Relaxed structures from a DFT study of W at the Σ5 (310)[001] symmetric tilt grain boundary in fcc Rh

They can include metastable forms and reference structures, such as a clean host or a free molecule. Learned potentials proposed many of the starting structures, and made any amorphous part.

A periodic cell (Rh151W), relaxed in r2SCAN with the first 24 atoms held:
152
Lattice="7.6012 6.0093 0 -7.6012 6.0093 0 0 0 23.541" pbc="T T T"
Rh -1.9 2.79 0.584
Rh 1.9 2.79 0.584
Rh -1.9 8.799 0.584
Rh 1.9 8.799 0.584
Rh 0 0.885 0.99
Rh -3.801 6.894 0.99
Rh 0 6.894 0.99
Rh 3.801 6.894 0.99
Rh -5.701 5.105 1.767
Rh -1.9 5.105 1.767
Rh 1.9 5.105 1.767
Rh 5.701 5.105 1.767
Rh -1.9 2.1 21.774
Rh 1.9 2.1 21.774
Rh -1.9 8.109 21.774
Rh 1.9 8.109 21.774
Rh -3.8 3.89 22.551
Rh 0 3.889 22.551
Rh 3.8 3.89 22.551
Rh 0 9.899 22.551
Rh -5.701 5.795 22.957
Rh -1.9 5.795 22.957
Rh 1.9 5.794 22.957
Rh 5.701 5.795 22.957
Rh -3.801 3.305 2.267
Rh 0.001 3.305 2.262
Rh 3.801 3.305 2.266
Rh -0.001 9.314 2.263
Rh -1.897 1.511 2.85
Rh 1.902 1.508 2.853
Rh -1.9 7.518 2.853
Rh 1.899 7.52 2.851
Rh -3.801 5.703 3.483
Rh -0.001 5.706 3.482
Rh 3.8 5.712 3.477
Rh 0 11.715 3.481
Rh -1.899 3.903 4.11
Rh 1.9 3.903 4.11
Rh -1.901 9.912 4.11
Rh 1.898 9.911 4.11
Rh 0.003 2.111 4.683
Rh -3.801 8.119 4.686
Rh -0.003 8.12 4.683
Rh 3.8 8.119 4.683
Rh -5.702 6.33 5.266
Rh -1.901 6.33 5.266
Rh 1.897 6.33 5.258
Rh 5.702 6.33 5.257
Rh -3.802 4.521 5.89
Rh 0 4.519 5.888
Rh 3.799 4.536 5.865
Rh -0.003 10.529 5.888
Rh -1.902 2.714 6.503
Rh 1.9 2.718 6.508
Rh -1.906 8.727 6.51
Rh 1.897 8.724 6.503
Rh -0.014 0.923 7.069
Rh -3.804 6.934 7.075
Rh 0.007 6.931 7.068
Rh 3.797 6.924 7.078
Rh -5.697 5.143 7.664
Rh -1.91 5.143 7.663
Rh 1.904 5.134 7.661
Rh 5.691 5.135 7.66
Rh -3.804 3.307 8.278
Rh -0.006 3.345 8.29
Rh 3.797 3.314 8.335
Rh 0 9.354 8.291
Rh -1.899 1.521 8.912
Rh 1.911 1.538 8.925
Rh -1.921 7.547 8.926
Rh 1.89 7.531 8.912
Rh 3.797 5.745 9.51
Rh -3.804 5.766 9.522
Rh -0.021 5.763 9.49
Rh 0.015 11.772 9.49
Rh -1.915 3.94 10.006
Rh 1.907 3.933 10.014
Rh -1.914 9.943 10.014
Rh 1.909 9.95 10.007
Rh -0.011 2.162 10.763
W -3.802 8.128 10.751
Rh 0.006 8.172 10.762
Rh 3.799 8.15 10.767
Rh -5.703 6.274 11.202
Rh -1.904 6.271 11.201
Rh 1.886 6.253 11.186
Rh 5.71 6.253 11.185
Rh -1.905 3.197 12.357
Rh 1.904 3.154 12.356
Rh -1.912 9.163 12.356
Rh 1.899 9.204 12.358
Rh 3.795 5.068 12.727
Rh -3.808 5.102 12.754
Rh 0.001 5.086 12.759
Rh -0.014 11.095 12.757
Rh 1.899 6.881 13.545
Rh 5.692 6.882 13.544
Rh -5.708 6.869 13.576
Rh -1.903 6.868 13.575
Rh -0.008 2.676 14.05
Rh -3.805 8.671 14.04
Rh 0 8.685 14.049
Rh 3.797 8.691 14.043
Rh -1.902 4.471 14.63
Rh 1.903 4.472 14.62
Rh -1.911 10.482 14.619
Rh 1.892 10.48 14.629
Rh -0.009 0.281 15.258
Rh -3.803 6.289 15.272
Rh 0.002 6.289 15.258
Rh 3.797 6.29 15.251
Rh -1.903 2.089 15.888
Rh 1.898 2.093 15.894
Rh -1.9 8.103 15.893
Rh 1.901 8.098 15.888
Rh -3.803 3.888 16.461
Rh 0.001 3.888 16.46
Rh 3.799 3.889 16.456
Rh -0.005 9.896 16.46
Rh -5.708 5.68 17.039
Rh -1.9 5.68 17.04
Rh 1.9 5.679 17.037
Rh 5.696 5.678 17.038
Rh -0.004 1.483 17.661
Rh -3.803 7.495 17.663
Rh 0 7.493 17.661
Rh 3.798 7.492 17.656
Rh -1.901 3.296 18.282
Rh 1.899 3.295 18.282
Rh -1.901 9.305 18.282
Rh 1.899 9.305 18.283
Rh -3.803 5.089 18.858
Rh -0.001 5.088 18.859
Rh 3.798 5.087 18.86
Rh -0.004 11.097 18.859
Rh -5.705 6.886 19.434
Rh -1.903 6.886 19.434
Rh 1.897 6.885 19.432
Rh 5.697 6.885 19.432
Rh -0.002 2.684 20.061
Rh -3.802 8.693 20.062
Rh -0.001 8.693 20.062
Rh 3.799 8.693 20.059
Rh -1.901 4.502 20.69
Rh 1.901 4.502 20.691
Rh -1.901 10.511 20.691
Rh 1.9 10.511 20.69
Rh 0 0.289 21.275
Rh -3.801 6.299 21.275
Rh -0.001 6.299 21.276
Rh 3.8 6.298 21.274

A slab (Rh151W), relaxed in r2SCAN with the first 24 atoms held:
152
Lattice="7.6012 6.0093 0 -7.6012 6.0093 0 0 0 35.29" pbc="T T F"
Rh -1.902 2.07 15.888
Rh 1.899 2.069 15.888
Rh -1.902 8.079 15.888
Rh 1.899 8.079 15.888
Rh -3.802 3.863 16.633
Rh -0.002 3.863 16.633
Rh 3.799 3.863 16.633
Rh -0.002 9.872 16.633
Rh -5.702 5.768 17.058
Rh -1.902 5.768 17.058
Rh 1.899 5.768 17.058
Rh 5.699 5.768 17.058
Rh -1.902 2.848 18.229
Rh 1.899 2.848 18.229
Rh -1.902 8.857 18.229
Rh 1.899 8.857 18.229
Rh -0.002 0.94 18.611
Rh -3.802 6.949 18.611
Rh -0.002 6.949 18.611
Rh 3.799 6.949 18.611
Rh -5.702 5.164 19.42
Rh -1.902 5.164 19.42
Rh 1.899 5.164 19.42
Rh 5.699 5.164 19.42
Rh -1.905 3.29 6.495
Rh 1.895 3.29 6.495
Rh -1.905 9.299 6.495
Rh 1.895 9.299 6.495
Rh -3.805 5.056 7.043
Rh -0.005 5.056 7.043
Rh 3.796 5.055 7.043
Rh -0.005 11.065 7.043
Rh -5.705 6.869 7.574
Rh -1.905 6.869 7.574
Rh 1.896 6.869 7.573
Rh 5.697 6.869 7.574
Rh -0.005 2.651 8.12
Rh -3.806 8.66 8.12
Rh -0.005 8.66 8.12
Rh 3.795 8.66 8.12
Rh -1.906 4.492 8.759
Rh 1.895 4.492 8.759
Rh -1.906 10.502 8.759
Rh 1.895 10.502 8.759
Rh -0.004 0.301 9.365
Rh -3.804 6.31 9.366
Rh -0.004 6.31 9.365
Rh 3.797 6.31 9.365
Rh -1.904 2.076 9.947
Rh 1.897 2.076 9.947
Rh -1.904 8.085 9.947
Rh 1.897 8.085 9.947
Rh -3.804 3.881 10.556
Rh -0.004 3.881 10.556
Rh 3.797 3.881 10.556
Rh -0.004 9.89 10.556
Rh -5.704 5.673 11.141
Rh -1.903 5.673 11.142
Rh 1.897 5.673 11.142
Rh 5.698 5.673 11.142
Rh -0.003 1.471 11.762
Rh -3.804 7.48 11.762
Rh -0.003 7.48 11.762
Rh 3.797 7.48 11.762
Rh -1.903 3.263 12.361
Rh 1.898 3.264 12.361
Rh -1.903 9.273 12.361
Rh 1.898 9.273 12.361
Rh -3.803 5.067 12.951
Rh -0.003 5.067 12.951
Rh 3.798 5.067 12.951
Rh -0.003 11.077 12.951
Rh -5.704 6.868 13.543
Rh -1.904 6.868 13.544
Rh 1.897 6.868 13.543
Rh 5.698 6.868 13.543
Rh -0.003 2.662 14.162
Rh -3.803 8.672 14.162
Rh -0.003 8.671 14.162
Rh 3.798 8.671 14.161
Rh -1.902 4.473 14.779
Rh 1.899 4.473 14.78
Rh -1.902 10.483 14.779
Rh 1.899 10.482 14.779
Rh -0.001 0.261 15.372
Rh -3.802 6.271 15.372
Rh -0.001 6.271 15.372
Rh 3.8 6.271 15.372
Rh -3.802 3.354 19.914
Rh 0 3.358 19.913
Rh 3.8 3.355 19.921
Rh -0.002 9.368 19.912
Rh -1.898 1.558 20.499
Rh 1.898 1.559 20.5
Rh -1.9 7.569 20.499
Rh 1.894 7.567 20.499
Rh -3.804 5.758 21.129
Rh -0.002 5.753 21.13
Rh 3.798 5.769 21.112
Rh -0.004 11.762 21.13
Rh -1.905 3.952 21.745
Rh 1.899 9.961 21.745
Rh 1.899 3.95 21.755
Rh -1.906 9.959 21.755
Rh -0.015 2.149 22.316
Rh -3.803 8.159 22.333
Rh 0.009 8.158 22.317
Rh 3.798 8.153 22.333
Rh -5.7 6.361 22.928
Rh -1.907 6.36 22.927
Rh 1.898 6.353 22.93
Rh 5.699 6.353 22.93
Rh -3.804 4.549 23.517
Rh -0.004 4.569 23.53
Rh -0.002 10.578 23.529
Rh 3.798 4.541 23.55
Rh -1.899 2.754 24.146
Rh 1.892 8.764 24.145
Rh 1.908 2.763 24.159
Rh -1.915 8.773 24.16
Rh 0.016 0.981 24.724
Rh -3.806 6.993 24.744
Rh -0.024 6.991 24.724
Rh 3.797 6.971 24.728
Rh -5.706 5.175 25.343
Rh -1.903 5.176 25.343
Rh 1.913 5.153 25.344
Rh 5.682 5.152 25.344
Rh -3.804 3.396 25.915
Rh -0.006 3.397 25.923
Rh -0.002 9.406 25.924
W 3.795 3.377 26.014
Rh -1.906 1.574 26.525
Rh 1.907 1.589 26.533
Rh -1.918 7.599 26.534
Rh 1.898 7.583 26.524
Rh -3.805 5.741 27.187
Rh 0.02 5.739 27.168
Rh 3.797 5.737 27.151
Rh -0.03 11.748 27.168
Rh -1.899 3.953 27.708
Rh 1.894 3.954 27.73
Rh -1.903 9.963 27.729
Rh 1.891 9.962 27.708
Rh -0.017 2.129 28.242
Rh 0.009 8.139 28.242
Rh -3.805 8.134 28.263
Rh 3.796 8.189 28.255
Rh -5.746 6.362 28.794
Rh -1.863 6.363 28.795
Rh 1.919 6.416 28.805
Rh 5.673 6.416 28.805

A slab (Rh151W), relaxed in r2SCAN with the first 24 atoms held:
152
Lattice="7.6012 6.0093 0 -7.6012 6.0093 0 0 0 35.29" pbc="T T F"
Rh -1.902 2.07 15.888
Rh 1.899 2.069 15.888
Rh -1.902 8.079 15.888
Rh 1.899 8.079 15.888
Rh -3.802 3.863 16.633
Rh -0.002 3.863 16.633
Rh 3.799 3.863 16.633
Rh -0.002 9.872 16.633
Rh -5.702 5.768 17.058
Rh -1.902 5.768 17.058
Rh 1.899 5.768 17.058
Rh 5.699 5.768 17.058
Rh -1.902 2.848 18.229
Rh 1.899 2.848 18.229
Rh -1.902 8.857 18.229
Rh 1.899 8.857 18.229
Rh -0.002 0.94 18.611
Rh -3.802 6.949 18.611
Rh -0.002 6.949 18.611
Rh 3.799 6.949 18.611
Rh -5.702 5.164 19.42
Rh -1.902 5.164 19.42
Rh 1.899 5.164 19.42
Rh 5.699 5.164 19.42
Rh -1.905 3.29 6.495
Rh 1.895 3.29 6.495
Rh -1.905 9.299 6.495
Rh 1.895 9.299 6.495
Rh -3.805 5.056 7.044
Rh -0.005 5.056 7.044
Rh 3.796 5.056 7.044
Rh -0.005 11.065 7.044
Rh -5.705 6.869 7.574
Rh -1.904 6.869 7.574
Rh 1.896 6.869 7.574
Rh 5.697 6.869 7.574
Rh -0.005 2.651 8.12
Rh -3.806 8.66 8.12
Rh -0.005 8.66 8.12
Rh 3.795 8.66 8.12
Rh -1.905 4.493 8.76
Rh 1.895 4.493 8.76
Rh -1.905 10.502 8.76
Rh 1.895 10.502 8.76
Rh -0.004 0.301 9.366
Rh -3.804 6.311 9.366
Rh -0.004 6.311 9.366
Rh 3.797 6.311 9.366
Rh -1.904 2.076 9.947
Rh 1.897 2.076 9.947
Rh -1.904 8.085 9.947
Rh 1.897 8.085 9.947
Rh -3.804 3.881 10.556
Rh -0.004 3.881 10.556
Rh 3.797 3.881 10.556
Rh -0.004 9.89 10.556
Rh -5.704 5.674 11.142
Rh -1.903 5.674 11.142
Rh 1.897 5.674 11.142
Rh 5.698 5.673 11.142
Rh -0.003 1.471 11.762
Rh -3.804 7.481 11.762
Rh -0.003 7.481 11.762
Rh 3.797 7.481 11.762
Rh -1.902 3.263 12.361
Rh 1.898 3.264 12.361
Rh -1.902 9.273 12.362
Rh 1.898 9.273 12.361
Rh -3.804 5.068 12.951
Rh -0.003 5.068 12.951
Rh 3.798 5.068 12.951
Rh -0.003 11.077 12.951
Rh -5.704 6.868 13.543
Rh -1.904 6.868 13.544
Rh 1.897 6.868 13.544
Rh 5.698 6.868 13.544
Rh -0.003 2.662 14.162
Rh -3.803 8.671 14.162
Rh -0.003 8.671 14.162
Rh 3.798 8.672 14.162
Rh -1.902 4.473 14.779
Rh 1.899 4.473 14.78
Rh -1.902 10.483 14.78
Rh 1.899 10.483 14.78
Rh -0.001 0.262 15.372
Rh -3.802 6.271 15.372
Rh -0.001 6.271 15.372
Rh 3.799 6.271 15.372
Rh -3.803 3.356 19.916
Rh 0 3.356 19.916
Rh 3.8 3.355 19.917
Rh -0.001 9.365 19.916
Rh -1.902 1.56 20.497
Rh 1.9 1.559 20.494
Rh -1.901 7.569 20.496
Rh 1.898 7.568 20.494
Rh -3.805 5.758 21.129
Rh -0.001 5.759 21.129
Rh 3.796 5.755 21.128
Rh -0.002 11.766 21.128
Rh 1.898 3.948 21.749
Rh -1.903 3.954 21.749
Rh -1.903 9.968 21.742
Rh 1.896 9.957 21.749
Rh -0.002 2.151 22.33
Rh -3.803 8.159 22.339
Rh -0.003 8.159 22.338
Rh 3.797 8.161 22.329
Rh -5.716 6.357 22.912
Rh -1.902 6.359 22.92
Rh 1.91 6.357 22.912
Rh 5.698 6.354 22.924
Rh -3.801 4.566 23.526
Rh -0.006 4.567 23.526
Rh 3.794 4.56 23.533
Rh 0.001 10.569 23.532
Rh -1.904 2.746 24.136
Rh 1.9 2.759 24.149
Rh 1.893 8.767 24.148
Rh -1.903 8.747 24.152
Rh -0.001 0.962 24.73
Rh -3.79 6.978 24.743
Rh -0.019 6.978 24.745
Rh 3.793 6.971 24.731
Rh -5.688 5.181 25.334
Rh 1.88 5.181 25.333
Rh 5.697 5.168 25.336
Rh -1.906 5.192 25.359
Rh -3.813 3.395 25.917
Rh 0.003 3.396 25.917
Rh 3.826 3.372 25.934
Rh -0.032 9.382 25.933
Rh -1.905 1.583 26.518
Rh 1.893 1.572 26.532
Rh 1.897 7.581 26.533
W -1.906 7.584 26.628
Rh 3.81 5.743 27.159
Rh -3.799 5.759 27.152
Rh -0.011 5.758 27.151
Rh -0.018 11.753 27.161
Rh 1.918 3.947 27.718
Rh -1.905 3.952 27.708
Rh -1.904 9.973 27.696
Rh 1.876 9.956 27.718
Rh 0.003 2.145 28.236
Rh 3.79 8.155 28.236
Rh -3.815 8.141 28.262
Rh 0.005 8.14 28.262
Rh -5.719 6.347 28.792
Rh 1.91 6.346 28.791
Rh -1.905 6.366 28.831
Rh 5.697 6.466 28.819

A slab (Rh151W), relaxed in r2SCAN with the first 24 atoms held:
152
Lattice="7.6012 6.0093 0 -7.6012 6.0093 0 0 0 35.29" pbc="T T F"
Rh -1.902 2.07 15.888
Rh 1.899 2.069 15.888
Rh -1.902 8.079 15.888
Rh 1.899 8.079 15.888
Rh -3.802 3.863 16.633
Rh -0.002 3.863 16.633
Rh 3.799 3.863 16.633
Rh -0.002 9.872 16.633
Rh -5.702 5.768 17.058
Rh -1.902 5.768 17.058
Rh 1.899 5.768 17.058
Rh 5.699 5.768 17.058
Rh -1.902 2.848 18.229
Rh 1.899 2.848 18.229
Rh -1.902 8.857 18.229
Rh 1.899 8.857 18.229
Rh -0.002 0.94 18.611
Rh -3.802 6.949 18.611
Rh -0.002 6.949 18.611
Rh 3.799 6.949 18.611
Rh -5.702 5.164 19.42
Rh -1.902 5.164 19.42
Rh 1.899 5.164 19.42
Rh 5.699 5.164 19.42
Rh -1.905 3.29 6.495
Rh 1.895 3.29 6.495
Rh -1.905 9.299 6.495
Rh 1.895 9.299 6.495
Rh -3.805 5.055 7.043
Rh -0.005 5.055 7.043
Rh 3.796 5.055 7.043
Rh -0.004 11.065 7.043
Rh -5.705 6.868 7.573
Rh -1.904 6.868 7.573
Rh 1.896 6.868 7.573
Rh 5.697 6.868 7.573
Rh -0.005 2.65 8.12
Rh -3.806 8.66 8.12
Rh -0.005 8.66 8.12
Rh 3.795 8.66 8.12
Rh -1.905 4.492 8.759
Rh 1.895 4.492 8.759
Rh -1.905 10.502 8.759
Rh 1.895 10.501 8.759
Rh -0.004 0.301 9.365
Rh -3.804 6.31 9.365
Rh -0.004 6.31 9.365
Rh 3.797 6.31 9.365
Rh -1.904 2.076 9.947
Rh 1.897 2.076 9.947
Rh -1.904 8.085 9.947
Rh 1.897 8.085 9.947
Rh -3.804 3.881 10.556
Rh -0.004 3.881 10.556
Rh 3.797 3.881 10.556
Rh -0.004 9.89 10.556
Rh -5.704 5.673 11.141
Rh -1.903 5.673 11.141
Rh 1.897 5.673 11.141
Rh 5.698 5.673 11.141
Rh -0.003 1.471 11.762
Rh -3.804 7.48 11.762
Rh -0.003 7.48 11.762
Rh 3.797 7.48 11.762
Rh -1.902 3.263 12.361
Rh 1.898 3.263 12.361
Rh -1.902 9.272 12.361
Rh 1.898 9.272 12.361
Rh -3.803 5.067 12.951
Rh -0.003 5.067 12.951
Rh 3.798 5.067 12.951
Rh -0.003 11.077 12.951
Rh -5.704 6.868 13.543
Rh -1.904 6.868 13.543
Rh 1.897 6.868 13.543
Rh 5.698 6.868 13.543
Rh -0.003 2.662 14.162
Rh -3.803 8.671 14.162
Rh -0.003 8.671 14.162
Rh 3.798 8.671 14.162
Rh -1.902 4.473 14.779
Rh 1.899 4.473 14.779
Rh -1.902 10.482 14.779
Rh 1.899 10.482 14.779
Rh -0.001 0.261 15.372
Rh -3.802 6.27 15.372
Rh -0.001 6.27 15.372
Rh 3.8 6.271 15.372
Rh -3.801 3.357 19.918
Rh -0.003 3.352 19.919
Rh 3.8 3.354 19.917
Rh 0.001 9.362 19.919
Rh -1.905 1.557 20.499
Rh 1.897 1.558 20.496
Rh -1.9 7.568 20.497
Rh 1.902 7.566 20.499
Rh -3.804 5.756 21.126
Rh -0.001 5.756 21.126
Rh 3.798 5.755 21.129
Rh -0.004 11.765 21.126
Rh 1.895 3.95 21.749
Rh -1.901 9.96 21.75
Rh -1.903 3.95 21.753
Rh 1.895 9.959 21.753
Rh -0.009 2.144 22.338
Rh -3.803 8.156 22.333
Rh 0.003 8.153 22.338
Rh 3.798 8.172 22.317
Rh -5.708 6.357 22.924
Rh -1.899 6.356 22.923
Rh 1.905 6.358 22.932
Rh 5.692 6.358 22.931
Rh -3.804 4.563 23.534
Rh -0.014 4.559 23.518
Rh 3.797 4.555 23.523
Rh 0.008 10.568 23.519
Rh 1.896 2.751 24.143
Rh -1.903 8.761 24.143
Rh -1.908 2.749 24.154
Rh 1.901 8.758 24.154
Rh -0.006 0.963 24.739
Rh -3.805 6.955 24.719
Rh -0.002 6.973 24.74
Rh 3.797 6.95 24.763
Rh -5.715 5.162 25.344
Rh -1.893 5.163 25.343
Rh 1.912 5.169 25.348
Rh 5.681 5.17 25.349
Rh -3.804 3.395 25.932
Rh 0.017 3.399 25.923
Rh 3.796 3.399 25.921
Rh -0.025 9.408 25.922
Rh -1.921 1.561 26.539
Rh 1.889 1.572 26.526
Rh -1.9 7.581 26.526
Rh 1.911 7.571 26.539
Rh -3.805 5.744 27.159
Rh 0.02 5.732 27.198
W 3.795 5.802 27.209
Rh -0.03 11.741 27.198
Rh -1.882 3.956 27.709
Rh 1.942 3.953 27.711
Rh -1.948 9.962 27.709
Rh 1.875 9.966 27.709
Rh -0.017 2.135 28.249
Rh -3.804 8.139 28.241
Rh 0.009 8.144 28.247
Rh 3.796 8.202 28.269
Rh 1.98 6.34 28.822
Rh 5.61 6.337 28.822
Rh -5.709 6.383 28.786
Rh -1.901 6.382 28.786
